Relaxed structures: C2/m Sc2Si2O7(010) on P63/mmc MoTe2(0001)

3 cells of Sc2Si2O7(010) on 8 of MoTe2(0001), with [101] along [11-20]; the film is strained by +1.9% and −4.2% in the plane and +0.9% along its normal. The learned potential PET-MAD placed the film on the substrate, for up to three pairs of terminations. DFT then relaxed up to 6 Å on each side of the interface, with the rest of the substrate held and the rest of the film rigid, and the same atoms of each slab alone.

The interface (32 Mo, 105 O, 30 Sc, 30 Si and 64 Te atoms), relaxed in r2SCAN+rVV10:
261
Lattice="7.0916 0 0 0 12.2831 0 0 0 61.44" pbc="T T F"
Te 1.768 1.024 6.851
Te 5.314 1.024 6.851
Te 3.541 4.094 6.851
Te 7.087 4.094 6.851
Te 1.768 7.165 6.851
Te 5.314 7.165 6.851
Te 3.541 10.236 6.851
Te 7.087 10.236 6.851
Mo 3.539 2.048 8.64
Mo 7.085 2.048 8.64
Mo 1.766 5.119 8.64
Mo 5.312 5.119 8.64
Mo 3.539 8.19 8.64
Mo 7.085 8.19 8.64
Mo 1.766 11.26 8.64
Mo 5.312 11.26 8.64
Te 1.767 1.024 10.434
Te 5.313 1.024 10.434
Te 3.54 4.094 10.434
Te 7.086 4.094 10.434
Te 1.767 7.165 10.434
Te 5.313 7.165 10.434
Te 3.54 10.236 10.434
Te 7.086 10.236 10.434
Te 0 2.047 13.912
Te 3.546 2.047 13.912
Te 1.773 5.118 13.912
Te 5.319 5.118 13.912
Te 0 8.189 13.912
Te 3.546 8.189 13.912
Te 1.773 11.259 13.912
Te 5.319 11.259 13.912
Mo 1.773 1.024 15.707
Mo 5.319 1.024 15.707
Mo 0 4.094 15.707
Mo 3.546 4.094 15.707
Mo 1.773 7.165 15.707
Mo 5.319 7.165 15.707
Mo 0 10.236 15.707
Mo 3.546 10.236 15.707
Te 0 2.047 17.503
Te 3.546 2.047 17.503
Te 1.773 5.118 17.503
Te 5.319 5.118 17.503
Te 0 8.189 17.503
Te 3.546 8.189 17.503
Te 1.773 11.259 17.503
Te 5.319 11.259 17.503
Te 1.773 1.024 21.032
Te 5.319 1.024 21.032
Te 0 4.094 21.032
Te 3.546 4.094 21.032
Te 1.773 7.165 21.032
Te 5.319 7.165 21.032
Te 0 10.236 21.032
Te 3.546 10.236 21.032
Mo 0 2.047 22.827
Mo 3.546 2.047 22.827
Mo 1.773 5.118 22.827
Mo 5.319 5.118 22.827
Mo 0 8.189 22.827
Mo 3.546 8.189 22.827
Mo 1.773 11.259 22.827
Mo 5.319 11.259 22.827
Te 1.773 1.024 24.622
Te 5.319 1.024 24.622
Te 0 4.094 24.622
Te 3.546 4.094 24.622
Te 1.773 7.165 24.622
Te 5.319 7.165 24.622
Te 0 10.236 24.622
Te 3.546 10.236 24.622
Te 3.542 2.034 28.137
Te 7.079 2.036 28.109
Te 1.759 5.118 28.078
Te 5.316 5.115 28.079
Te 0.009 8.195 28.098
Te 3.553 8.2 28.089
Te 5.328 11.258 28.12
Te 1.775 11.254 28.154
Mo 1.736 1.048 29.927
Mo 5.339 1.007 29.931
Mo 3.528 4.132 29.875
Mo 7.085 4.09 29.886
Mo 1.79 7.155 29.879
Mo 5.315 7.161 29.865
Mo 3.587 10.216 29.923
Mo 7.065 10.216 29.924
Te 3.538 2.09 31.643
Te 1.784 11.249 31.642
Te 7.074 2.082 31.745
Te 1.757 5.123 31.699
Te 5.308 5.128 31.661
Te 0.012 8.132 31.669
Te 3.559 8.154 31.708
Te 5.329 11.252 31.758
O 3.36 4.663 34.533
O 1.97 9.047 34.525
O 0.968 0.621 34.561
O 4.394 0.809 34.587
Sc 3.861 2.734 34.642
O 6.769 4.964 34.583
Sc 6.207 6.882 34.605
O 5.645 8.803 34.588
Sc 1.479 10.978 34.65
O 2.648 6.853 35.7
O 0.32 2.786 35.818
Si 1.155 1.444 35.938
Si 6.551 4.114 35.936
Si 3.511 5.53 35.889
Si 1.812 8.192 35.89
O 5.017 10.95 35.91
Si 4.174 0.005 35.968
Si 5.875 9.62 35.96
O 2.666 2.093 36.109
O 5.051 3.44 36.103
O 5.01 6.205 36.08
O 0.303 7.538 36.083
O 0.288 10.286 36.109
O 2.664 11.636 36.118
O 0.699 0.651 37.307
O 4.607 0.811 37.335
O 3.051 4.762 37.275
O 6.977 4.894 37.321
O 5.452 8.824 37.336
O 2.281 8.965 37.27
Sc 3.851 2.791 37.697
Sc 6.206 6.859 37.687
Sc 1.477 10.948 37.699
Sc 6.208 0.727 38.637
Sc 1.482 4.824 38.633
Sc 3.845 8.908 38.632
O 5.473 2.68 38.945
O 2.223 2.873 38.945
O 0.743 6.774 38.942
O 4.578 6.955 38.94
O 3.1 10.858 38.948
O 6.946 11.057 38.945
O 2.662 0.725 40.291
O 0.263 1.451 40.289
Si 1.78 2.055 40.29
Si 5.908 3.49 40.29
O 0.336 4.089 40.29
O 5.026 4.82 40.291
O 2.627 5.545 40.289
Si 4.144 6.15 40.29
Si 1.18 7.585 40.29
O 2.7 8.183 40.29
O 0.299 8.914 40.291
O 4.99 9.64 40.289
Si 6.508 10.244 40.29
Si 3.544 11.679 40.29
O 5.064 12.278 40.29
O 5.47 2.689 41.647
O 2.22 2.855 41.647
O 0.742 6.783 41.647
O 4.584 6.949 41.647
O 3.106 10.877 41.647
O 6.948 11.044 41.647
Sc 6.208 0.725 41.926
Sc 1.481 4.819 41.926
Sc 3.845 8.914 41.926
Sc 3.845 2.773 42.938
Sc 6.208 6.868 42.938
Sc 1.481 10.962 42.938
O 0.74 0.644 43.217
O 4.583 0.806 43.216
O 3.104 4.738 43.217
O 6.947 4.901 43.216
O 5.468 8.832 43.217
O 2.219 8.995 43.216
Si 4.144 0.008 44.574
Si 1.18 1.443 44.575
O 2.7 2.042 44.574
O 0.299 2.773 44.576
O 4.99 3.498 44.574
Si 6.508 4.103 44.574
Si 3.544 5.537 44.575
O 5.064 6.136 44.574
O 2.662 6.867 44.576
O 0.263 7.593 44.574
Si 1.78 8.197 44.574
Si 5.908 9.632 44.575
O 0.336 10.23 44.574
O 5.026 10.961 44.576
O 2.627 11.687 44.574
O 0.742 0.641 45.932
O 4.584 0.808 45.932
O 3.106 4.736 45.932
O 6.948 4.902 45.932
O 5.47 8.83 45.932
O 2.22 8.996 45.932
Sc 3.845 2.772 46.21
Sc 6.208 6.867 46.21
Sc 1.481 10.961 46.21
Sc 6.208 0.726 47.222
Sc 1.481 4.82 47.222
Sc 3.845 8.915 47.222
O 5.468 2.691 47.501
O 2.219 2.853 47.5
O 0.74 6.785 47.501
O 4.583 6.948 47.5
O 3.104 10.88 47.501
O 6.947 11.042 47.5
O 2.662 0.725 48.86
O 0.263 1.451 48.858
Si 1.78 2.055 48.858
Si 5.908 3.49 48.859
O 0.336 4.089 48.858
O 5.026 4.82 48.86
O 2.627 5.545 48.858
Si 4.144 6.15 48.858
Si 1.18 7.585 48.859
O 2.7 8.183 48.858
O 0.299 8.914 48.86
O 4.99 9.64 48.858
Si 6.508 10.244 48.858
Si 3.544 11.679 48.859
O 5.064 12.278 48.858
O 5.47 2.675 50.202
O 2.219 2.869 50.203
O 0.743 6.769 50.202
O 4.582 6.963 50.203
O 3.107 10.864 50.202
O 6.946 11.057 50.203
Sc 6.207 0.725 50.518
Sc 1.48 4.819 50.518
Sc 3.844 8.914 50.518
Sc 3.844 2.775 51.449
Sc 6.208 6.869 51.449
Sc 1.481 10.964 51.449
O 0.696 0.653 51.854
O 4.626 0.798 51.852
O 3.06 4.748 51.854
O 6.99 4.892 51.852
O 5.424 8.842 51.854
O 2.262 8.986 51.852
O 2.648 2.112 53.038
O 5.039 3.437 53.038
O 5.012 6.206 53.038
O 0.311 7.532 53.038
O 0.284 10.301 53.038
O 2.675 11.626 53.038
Si 4.177 0.014 53.231
Si 1.147 1.439 53.232
Si 6.541 4.109 53.231
Si 3.511 5.533 53.232
Si 1.813 8.203 53.231
Si 5.875 9.628 53.232
O 0.296 2.772 53.355
O 2.66 6.867 53.355
O 5.024 10.961 53.355
Sc 3.842 2.773 54.492
Sc 6.206 6.867 54.492
Sc 1.478 10.962 54.492
O 0.989 0.601 54.599
O 4.341 0.855 54.596
O 3.352 4.696 54.599
O 6.705 4.949 54.596
O 5.716 8.79 54.599
O 1.978 9.043 54.596

The strained slab of C2/m Sc2Si2O7(010) alone (105 O, 30 Sc and 30 Si atoms), relaxed in r2SCAN+rVV10:
165
Lattice="7.0916 0 0 0 12.2831 0 0 0 33.6" pbc="T T F"
O 0.987 0.6 6.775
O 4.329 0.855 6.776
O 3.35 4.695 6.776
O 6.693 4.949 6.776
O 5.714 8.789 6.775
O 1.966 9.043 6.776
Sc 3.838 2.774 6.88
Sc 6.202 6.868 6.879
Sc 1.475 10.962 6.879
O 0.292 2.773 8.008
O 2.657 6.868 8.011
O 5.021 10.963 8.008
Si 4.171 0.012 8.143
Si 1.144 1.441 8.143
Si 6.534 4.106 8.143
Si 3.508 5.535 8.144
Si 1.806 8.201 8.144
Si 5.872 9.63 8.143
O 2.644 2.114 8.338
O 5.032 3.436 8.338
O 5.009 6.207 8.338
O 0.305 7.529 8.338
O 0.282 10.302 8.338
O 2.67 11.623 8.338
O 0.694 0.657 9.522
O 4.62 0.796 9.523
O 3.058 4.751 9.523
O 6.984 4.889 9.523
O 5.421 8.846 9.522
O 2.255 8.985 9.524
Sc 3.84 2.774 9.927
Sc 6.203 6.868 9.927
Sc 1.476 10.963 9.927
Sc 6.203 0.726 10.857
Sc 1.475 4.82 10.857
Sc 3.839 8.914 10.857
O 5.465 2.675 11.173
O 2.214 2.87 11.172
O 0.737 6.769 11.173
O 4.578 6.965 11.172
O 3.101 10.864 11.173
O 6.942 11.059 11.172
O 2.658 0.726 12.518
O 0.258 1.452 12.516
Si 1.775 2.056 12.517
Si 5.903 3.49 12.517
O 0.331 4.089 12.517
O 5.021 4.82 12.518
O 2.622 5.546 12.516
Si 4.139 6.15 12.517
Si 1.175 7.585 12.517
O 2.695 8.184 12.517
O 0.294 8.915 12.518
O 4.986 9.64 12.516
Si 6.503 10.245 12.517
Si 3.539 11.679 12.517
O 5.059 12.278 12.517
O 5.465 2.689 13.874
O 2.215 2.855 13.874
O 0.737 6.783 13.874
O 4.579 6.95 13.874
O 3.101 10.878 13.874
O 6.943 11.044 13.874
Sc 6.204 0.726 14.153
Sc 1.476 4.82 14.153
Sc 3.84 8.914 14.153
Sc 3.84 2.773 15.165
Sc 6.204 6.868 15.165
Sc 1.476 10.962 15.165
O 0.736 0.644 15.444
O 4.578 0.807 15.442
O 3.099 4.738 15.444
O 6.942 4.901 15.442
O 5.463 8.833 15.444
O 2.214 8.995 15.442
Si 4.139 0.009 16.801
Si 1.175 1.443 16.802
O 2.695 2.042 16.801
O 0.294 2.773 16.803
O 4.986 3.499 16.8
Si 6.503 4.103 16.801
Si 3.539 5.538 16.802
O 5.059 6.136 16.801
O 2.658 6.867 16.803
O 0.258 7.593 16.8
Si 1.775 8.197 16.801
Si 5.903 9.632 16.802
O 0.331 10.231 16.801
O 5.021 10.962 16.803
O 2.622 11.687 16.8
O 0.737 0.642 18.159
O 4.579 0.808 18.159
O 3.101 4.736 18.159
O 6.943 4.902 18.159
O 5.465 8.831 18.159
O 2.215 8.997 18.159
Sc 3.84 2.773 18.437
Sc 6.204 6.867 18.437
Sc 1.476 10.961 18.437
Sc 6.204 0.726 19.449
Sc 1.476 4.821 19.449
Sc 3.84 8.915 19.449
O 5.463 2.691 19.728
O 2.214 2.854 19.727
O 0.736 6.786 19.728
O 4.578 6.948 19.727
O 3.099 10.88 19.728
O 6.942 11.043 19.727
O 2.658 0.726 21.087
O 0.258 1.452 21.085
Si 1.775 2.056 21.085
Si 5.903 3.49 21.086
O 0.331 4.089 21.085
O 5.021 4.82 21.087
O 2.622 5.546 21.085
Si 4.139 6.15 21.085
Si 1.175 7.585 21.086
O 2.695 8.184 21.085
O 0.294 8.915 21.087
O 4.986 9.64 21.085
Si 6.503 10.245 21.085
Si 3.539 11.679 21.086
O 5.059 12.278 21.085
O 5.465 2.675 22.429
O 2.214 2.869 22.43
O 0.738 6.77 22.429
O 4.578 6.963 22.43
O 3.102 10.864 22.429
O 6.941 11.058 22.43
Sc 6.202 0.725 22.745
Sc 1.475 4.82 22.745
Sc 3.839 8.914 22.745
Sc 3.839 2.775 23.676
Sc 6.203 6.87 23.676
Sc 1.476 10.964 23.676
O 0.692 0.654 24.081
O 4.621 0.798 24.078
O 3.055 4.748 24.081
O 6.985 4.893 24.078
O 5.419 8.843 24.081
O 2.257 8.987 24.078
O 2.643 2.112 25.265
O 5.034 3.438 25.265
O 5.007 6.207 25.265
O 0.306 7.532 25.265
O 0.279 10.301 25.265
O 2.67 11.627 25.265
Si 4.172 0.015 25.458
Si 1.142 1.439 25.459
Si 6.536 4.109 25.458
Si 3.506 5.534 25.459
Si 1.808 8.203 25.458
Si 5.87 9.628 25.459
O 0.291 2.773 25.581
O 2.655 6.867 25.581
O 5.019 10.961 25.581
Sc 3.837 2.773 26.718
Sc 6.201 6.868 26.718
Sc 1.473 10.962 26.718
O 0.984 0.602 26.826
O 4.337 0.855 26.823
O 3.347 4.696 26.826
O 6.7 4.949 26.823
O 5.711 8.79 26.826
O 1.973 9.044 26.823
